Relaxed structures from a DFT study of the gas-phase ligand exchange MoO2F2 + Al(C2H5)3 → MoO2(C2H5)F + Al(C2H5)2F

They can include metastable forms and fragments. Learned potentials proposed many of the starting structures.

A free molecule (2 C, 1 F, 5 H, 1 Mo and 2 O atoms, singlet), relaxed in ωB97X-D3(BJ):
11
pbc="F F F"
Mo 1.373 -0.763 0.039
C -0.603 -0.245 0.478
H -0.708 -0.067 1.56
H -1.205 -1.14 0.232
C -1.005 0.974 -0.357
H -0.826 0.816 -1.434
H -2.079 1.196 -0.24
H -0.442 1.87 -0.052
F 1.474 -1.175 -1.766
O 2.269 0.568 0.492
O 1.752 -2.034 1.049

The products' complex (1 Al, 6 C, 2 F, 15 H, 1 Mo and 2 O atoms, singlet), relaxed in ωB97X-D3(BJ):
27
pbc="F F F"
Mo 0.877 -1.51 -0.26
F 0.107 0.525 -0.91
F 2.168 -1.02 -1.481
O 0.62 -0.639 1.228
O 1.384 -3.012 0.209
Al 0.116 1.146 0.77
C -0.947 -2.104 -1.072
H -1.664 -1.28 -0.968
H -1.325 -2.999 -0.558
C -0.585 -2.378 -2.538
H -0.238 -1.467 -3.05
H -1.471 -2.743 -3.082
H 0.195 -3.151 -2.638
C -1.686 1.478 1.444
H -1.625 1.517 2.549
H -1.996 2.497 1.144
C -2.755 0.462 1.019
H -2.478 -0.566 1.311
H -3.742 0.666 1.469
H -2.897 0.462 -0.075
C 1.678 2.281 1.047
H 1.516 3.253 0.545
H 1.765 2.525 2.122
C 2.985 1.647 0.544
H 3.195 0.692 1.057
H 2.94 1.428 -0.535
H 3.865 2.291 0.707

The reactants' complex (1 Al, 6 C, 2 F, 15 H, 1 Mo and 2 O atoms, singlet), relaxed in ωB97X-D3(BJ):
27
pbc="F F F"
Mo 0.8 1.15 -1.899
F -0.811 1.786 -2.519
F 1.632 -0.403 -2.431
O 1.805 2.215 -2.664
O 1.014 1.52 -0.238
Al -0.071 0.187 0.679
C -0.789 -0.706 -1.059
H -1.843 -0.528 -0.767
H -0.865 -0.49 -2.144
C -0.461 -2.207 -0.949
H -1.164 -2.824 -1.533
H -0.505 -2.562 0.092
H 0.554 -2.418 -1.316
C 1.255 -0.872 1.656
H 0.804 -1.816 2.014
H 1.498 -0.31 2.578
C 2.548 -1.17 0.881
H 3.048 -0.241 0.558
H 3.283 -1.734 1.479
H 2.355 -1.76 -0.03
C -1.506 1.203 1.54
H -2.268 0.498 1.923
H -1.103 1.704 2.439
C -2.171 2.236 0.618
H -2.988 2.789 1.112
H -1.446 2.989 0.264
H -2.603 1.767 -0.283
